Relaxed structures from a DFT study of these cases:
- MoCl5 adsorbed on a full inhibitor layer of butylphosphonic acid (bound by BuPO3H2 → PC4H10O3* + ½ H2; 5.4 per nm²) on bare W(110)
- the reaction MoCl5 → MoCl4* + Cl* at a full inhibitor layer of butylphosphonic acid (bound by BuPO3H2 → PC4H10O3* + ½ H2; 5.4 per nm²) on bare W(110)
- the reaction [C4H10O3P]H* + MoCl5 → [C4H10O3P]MoCl4* + HCl at a full inhibitor layer of butylphosphonic acid (bound by BuPO3H2 → PC4H10O3* + ½ H2; 5.4 per nm²) on bare W(110)
- MoCl5 adsorbed on a full inhibitor layer of butylphosphonic acid (bound by BuPO3H2 → PC4H10O3* + ½ H2; 5.4 per nm²), less one molecule per cell, on bare W(110)
- the reaction [C4H10O3P]* + MoCl5 → Cl* + [C4H10O3P]MoCl4* at a full inhibitor layer of butylphosphonic acid (bound by BuPO3H2 → PC4H10O3* + ½ H2; 5.4 per nm²), less one molecule per cell, on bare W(110)

They can include metastable forms and reference structures, such as a clean host or a free molecule. Learned potentials proposed many of the starting structures, and made any amorphous part.

A slab (C28Cl5H70MoO21P7W84, net moment 3 μB), relaxed in r2SCAN+rVV10 with the first 42 atoms held:
216
Lattice="12.9382 0 0 -5.9863 11.47 0 0 0 30" pbc="T T F"
W 3.862 0.273 6
W 11.586 0.819 6
W 6.373 1.365 6
W 1.159 1.912 6
W 8.883 2.458 6
W 3.669 3.004 6
W -1.545 3.55 6
W 6.179 4.096 6
W 0.965 4.643 6
W 8.69 5.189 6
W 3.476 5.735 6
W -1.738 6.281 6
W 5.986 6.827 6
W 0.772 7.374 6
W 8.497 7.92 6
W 3.283 8.466 6
W -1.931 9.012 6
W 5.793 9.558 6
W 0.579 10.104 6
W -4.635 10.651 6
W 3.09 11.197 6
W 0 0 8.235
W 7.724 0.546 8.235
W 2.51 1.092 8.235
W 10.235 1.639 8.235
W 5.021 2.185 8.235
W -0.193 2.731 8.235
W 7.531 3.277 8.235
W 2.317 3.823 8.235
W 10.042 4.37 8.235
W 4.828 4.916 8.235
W -0.386 5.462 8.235
W 7.338 6.008 8.235
W 2.124 6.554 8.235
W -3.09 7.101 8.235
W 4.635 7.647 8.235
W -0.579 8.193 8.235
W 7.145 8.739 8.235
W 1.931 9.285 8.235
W -3.283 9.832 8.235
W 4.441 10.378 8.235
W -0.772 10.924 8.235
W -1.936 9.014 10.436
W 0.58 10.098 10.441
W 3.86 0.283 10.462
W 11.605 0.833 10.462
W 6.383 1.377 10.471
W 1.155 1.908 10.485
W 8.893 2.47 10.459
W 3.674 3.012 10.477
W -1.538 3.545 10.468
W 6.185 4.1 10.486
W 0.969 4.639 10.482
W 8.684 5.181 10.478
W 3.48 5.74 10.472
W -1.735 6.277 10.462
W 5.975 6.822 10.482
W 0.768 7.365 10.463
W 8.481 7.906 10.455
W 3.269 8.453 10.459
W 5.786 9.557 10.48
W -4.65 10.648 10.466
W 3.1 11.212 10.46
W 7.756 0.544 12.594
W 2.356 3.844 12.641
W 10.036 4.365 12.639
W -3.066 7.116 12.633
W -0.579 8.241 12.635
W 1.923 9.299 12.597
W -3.303 9.788 12.574
W 4.422 10.396 12.573
W -0.774 10.944 12.621
W 2.542 1.036 12.662
W 10.268 1.65 12.666
W 5.012 2.21 12.681
W -0.14 2.703 12.726
W 7.524 3.239 12.733
W 4.837 4.948 12.719
W -0.417 5.455 12.678
W 7.382 5.988 12.692
W 2.072 6.604 12.686
W 4.599 7.661 12.698
W 7.12 8.708 12.695
W 6.951 11.439 12.718
O -0.435 8.291 14.719
O -0.971 10.932 14.737
O 2.739 0.73 14.821
O 4.921 2.383 14.813
O 0.236 2.484 14.796
O 5 5.126 14.778
O -0.499 5.781 14.824
O 7.642 5.95 14.8
O 1.733 6.894 14.787
O -3.041 7.097 14.847
O 7.113 8.735 14.79
O -3.206 9.739 14.845
Cl 2.407 10.393 14.846
O 6.997 11.272 14.824
O 7.342 3.185 14.864
O 2.487 3.591 14.905
O 9.856 4.606 14.863
O 4.536 7.603 14.877
Cl 10.271 1.776 15.095
H 3.371 3.153 15.066
H -2.899 8.819 15.067
H 9.601 3.742 15.275
P 0.269 7.059 15.276
P -2.386 11.051 15.3
H 6.141 0.306 15.44
P 9.055 5.933 15.351
P 6.239 2.452 15.621
H 4.754 9.072 15.589
P 6.748 9.985 15.575
H -0.028 4.829 15.733
P 4.66 6.301 15.694
P 1.208 3.087 15.766
H 2.57 6.22 15.829
O 6.68 0.983 15.935
O 5.168 9.93 15.924
O 0.55 4.306 16.425
O 3.331 5.979 16.451
Mo 9.945 0.205 16.918
H 2.901 1.942 16.923
H 6.499 5.626 16.921
H 6.423 7.352 16.853
C 5.824 6.462 17.048
H -4.523 9.247 17.035
H 5.08 3.894 17.1
C 9.026 5.74 17.134
C 0.302 7.118 17.065
C -2.204 10.985 17.073
H 1.295 1.278 17.227
C 1.873 2.199 17.165
C 5.893 3.177 17.238
H -0.941 9.272 17.205
C 7.585 9.944 17.165
H 4.611 0.188 17.298
H 8.201 5.045 17.307
H 2.285 7.922 17.333
H -2.64 8.878 17.322
H -4.932 10.939 17.283
H 10.548 4.217 17.385
H 0.516 6.103 17.389
H -0.724 7.331 17.369
H 6.788 3.731 17.52
H 8.716 6.695 17.573
H 1.038 9.112 17.553
C -1.882 9.606 17.633
H -3.087 11.389 17.557
C 1.287 8.066 17.749
H -1.839 5.835 17.775
Cl 11.841 1.176 17.912
C -2.692 5.161 17.85
Cl 8.753 1.951 17.962
H 6.185 1.299 18.258
H 4.519 1.887 18.294
C 5.565 2.19 18.365
C 5.209 6.451 18.449
H 6.448 8.581 18.4
C 6.771 9.617 18.412
H 5.864 10.205 18.418
C 1.792 2.981 18.482
H 2.532 3.789 18.465
H 4.51 5.614 18.524
H 0.816 3.458 18.569
H 4.608 7.355 18.604
Cl 3.418 10.242 18.691
H 2.56 6.035 19.176
C -1.816 9.633 19.163
C 9.911 4.896 19.316
C 1.342 7.822 19.263
H 9.063 4.206 19.354
H 6.799 5.378 19.425
H 0.852 5.693 19.401
H 6.974 7.111 19.533
H -1.437 7.501 19.462
H -3.129 7.956 19.495
H -0.833 9.996 19.48
H -2.543 10.362 19.537
H 2.906 1.49 19.592
H -1.552 3.35 19.622
C 6.235 6.304 19.569
H -4.859 10.853 19.574
C 1.998 2.093 19.702
C 1.651 6.388 19.666
H 0.407 8.135 19.727
H 2.108 8.477 19.674
C 7.528 9.917 19.7
H 1.16 1.392 19.758
C 5.801 2.772 19.752
H 6.808 3.199 19.787
H 9.582 5.823 19.795
C -2.127 8.28 19.785
H 5.1 3.594 19.933
H -4.661 9.146 19.897
C -1.862 4.291 20.082
H -1.004 4.969 20.094
H 6.438 0.943 20.701
H 1.798 6.312 20.745
H 5.884 10.866 20.73
H 4.699 1.229 20.821
C 5.678 1.715 20.84
C 5.561 6.293 20.935
H -2.093 8.319 20.876
C 6.589 10.049 20.892
C 2.067 2.905 20.987
H 2.898 3.615 20.961
H 4.877 5.446 21.028
H 6.004 9.138 21.033
H 1.148 3.477 21.13
H 10.803 4.085 21.119
H 4.971 7.2 21.084
H 6.29 6.225 21.745
H 5.813 2.146 21.833
H 7.14 10.241 21.815
H 2.203 2.262 21.859

A slab (C28Cl5H70MoO21P7W84, net moment 3 μB), relaxed in r2SCAN+rVV10 with the first 42 atoms held:
216
Lattice="12.9382 0 0 -5.9863 11.47 0 0 0 30" pbc="T T F"
W 3.862 0.273 6
W 11.586 0.819 6
W 6.373 1.365 6
W 1.159 1.912 6
W 8.883 2.458 6
W 3.669 3.004 6
W -1.545 3.55 6
W 6.179 4.096 6
W 0.965 4.643 6
W 8.69 5.189 6
W 3.476 5.735 6
W -1.738 6.281 6
W 5.986 6.827 6
W 0.772 7.374 6
W 8.497 7.92 6
W 3.283 8.466 6
W -1.931 9.012 6
W 5.793 9.558 6
W 0.579 10.104 6
W -4.635 10.651 6
W 3.09 11.197 6
W 0 0 8.235
W 7.724 0.546 8.235
W 2.51 1.092 8.235
W 10.235 1.639 8.235
W 5.021 2.185 8.235
W -0.193 2.731 8.235
W 7.531 3.277 8.235
W 2.317 3.823 8.235
W 10.042 4.37 8.235
W 4.828 4.916 8.235
W -0.386 5.462 8.235
W 7.338 6.008 8.235
W 2.124 6.554 8.235
W -3.09 7.101 8.235
W 4.635 7.647 8.235
W -0.579 8.193 8.235
W 7.145 8.739 8.235
W 1.931 9.285 8.235
W -3.283 9.832 8.235
W 4.441 10.378 8.235
W -0.772 10.924 8.235
W -1.546 3.543 10.434
W -1.932 9.02 10.447
W 3.867 0.283 10.473
W 11.594 0.825 10.467
W 6.363 1.369 10.47
W 1.153 1.907 10.467
W 8.89 2.466 10.47
W 3.662 3.012 10.48
W 6.184 4.097 10.491
W 0.967 4.639 10.477
W 8.689 5.183 10.479
W 3.48 5.742 10.479
W -1.729 6.282 10.453
W 5.981 6.819 10.482
W 0.788 7.395 10.462
W 8.491 7.906 10.452
W 3.281 8.462 10.47
W 5.785 9.548 10.491
W 0.572 10.104 10.459
W -4.642 10.652 10.459
W 3.083 11.184 10.467
W -0.406 5.448 12.549
W 7.721 0.516 12.6
W 10.26 1.681 12.596
W 2.319 3.833 12.646
W -3.052 7.112 12.64
W -3.296 9.812 12.578
W 0.037 0.019 12.68
W 2.536 1.064 12.667
W 5.021 2.196 12.69
W -0.226 2.712 12.704
W 7.523 3.285 12.701
W 10.042 4.351 12.658
W 4.833 4.914 12.718
W 7.393 5.998 12.701
W 2.06 6.58 12.668
W 4.602 7.623 12.72
W -0.588 8.2 12.654
W 7.137 8.716 12.674
W 1.933 9.312 12.707
W 4.464 10.316 12.652
W -0.758 10.951 12.688
Cl 9.17 0.856 14.578
O -0.5 8.183 14.706
O 2.716 0.846 14.814
O 5.016 2.259 14.8
O -0.195 2.668 14.796
O 5.044 5.025 14.776
O 7.674 5.978 14.812
O -3.006 7.131 14.811
O 4.514 7.486 14.799
O 7.059 8.83 14.766
O 1.82 9.251 14.796
O -3.263 9.819 14.842
O -5.926 11.378 14.804
O 7.365 3.233 14.93
O 9.892 4.626 14.924
O 1.587 6.763 14.915
O 4.867 10.111 14.917
O -1.014 10.978 14.914
O 2.212 3.551 15.029
H 2.69 2.686 15.098
H -2.938 8.914 15.089
P 9.093 5.982 15.349
P 0.911 8.14 15.311
P 6.424 10.092 15.342
H 0.805 5.697 15.389
P -2.469 11.132 15.351
H 9.689 3.826 15.478
P 6.253 2.508 15.642
P 4.699 6.233 15.645
H 4.176 10.158 15.627
P 0.724 3.473 15.663
H 6.239 0.314 15.756
O 0.264 4.93 15.845
H 2.613 6.203 15.908
O 6.8 1.05 16.132
O 3.398 5.913 16.456
H 6.549 7.28 16.608
H 1.325 1.745 17.049
H 5.015 3.99 17.033
H 6.483 5.599 17.024
C 5.878 6.5 16.967
C 9.094 5.916 17.134
C 0.605 8.228 17.073
C 6.502 9.917 17.126
C -2.691 11.15 17.122
H 2.299 0.112 17.248
Cl 9.791 2.489 17.201
C 5.623 3.108 17.231
H -0.417 7.848 17.161
C 0.877 2.72 17.254
H -1.872 5.039 17.315
H 0.563 9.301 17.292
H 7.442 9.38 17.299
H 8.474 5.043 17.356
H -3.267 9.081 17.422
H 5.705 9.205 17.357
Cl 3.175 10.339 17.441
H 4.017 0.383 17.55
H 4.907 2.311 17.47
H 8.551 6.791 17.501
H -0.148 2.518 17.589
H 11.605 0.332 17.778
H 2.604 3.878 17.9
C -2.507 5.744 17.856
H -1.969 6.698 17.878
H 2.54 7.745 17.911
H -1.606 9.449 17.888
C -2.625 9.837 17.895
Mo 8.116 0.894 18.021
H 1.374 6.442 17.995
H 0.391 0.184 18.074
C 1.49 7.526 18.094
C 6.401 11.103 18.085
C 1.664 3.495 18.311
C 5.284 6.834 18.336
H 4.709 7.766 18.294
H 7.132 4.208 18.352
C 6.479 3.344 18.468
H 1.083 4.372 18.609
H 4.556 6.071 18.624
H 7.186 2.536 18.732
Cl 0.154 11.407 18.966
H 7.057 7.756 19.112
H 9.561 4.35 19.236
H 2.726 1.897 19.288
C -2.732 5.233 19.28
C -3.071 10.064 19.337
H -4.067 10.52 19.334
H 6.975 6.038 19.4
C 6.371 6.951 19.397
C 1.923 2.606 19.526
H -0.979 3.995 19.466
C 1.129 7.962 19.509
H 5.078 10.254 19.531
C 6.118 10.592 19.499
H 4.969 4.347 19.596
H 1.317 9.033 19.609
H 1.033 2.001 19.705
C 5.623 3.48 19.723
H 0.051 7.83 19.666
H -3.786 8.059 19.723
H 6.74 9.712 19.691
H 4.974 2.601 19.787
H -2.397 10.792 19.797
H 9.674 5.989 19.864
C -1.436 4.847 19.975
H -0.717 5.671 19.975
Cl 9.103 1.045 20.133
H -2.107 8.323 20.195
C -3.096 8.787 20.157
H 11.885 1.1 20.367
H 2.981 7.329 20.423
H 1.701 6.122 20.503
C 12.35 0.141 20.602
H 3.062 4.087 20.647
C 1.907 7.192 20.563
H 0.482 0.297 20.763
C 2.25 3.373 20.798
C 5.831 7.205 20.794
H 5.24 8.123 20.829
C 6.445 3.599 20.996
H 7.14 4.441 20.951
H -1.613 4.553 21.011
H 1.377 3.933 21.14
H 5.188 6.383 21.12
H 7.032 2.693 21.159
H -3.416 8.976 21.183
H 6.641 7.3 21.521
H 5.934 11.269 21.545
H 2.546 2.695 21.601
H 1.659 7.527 21.572
H 5.798 3.748 21.862
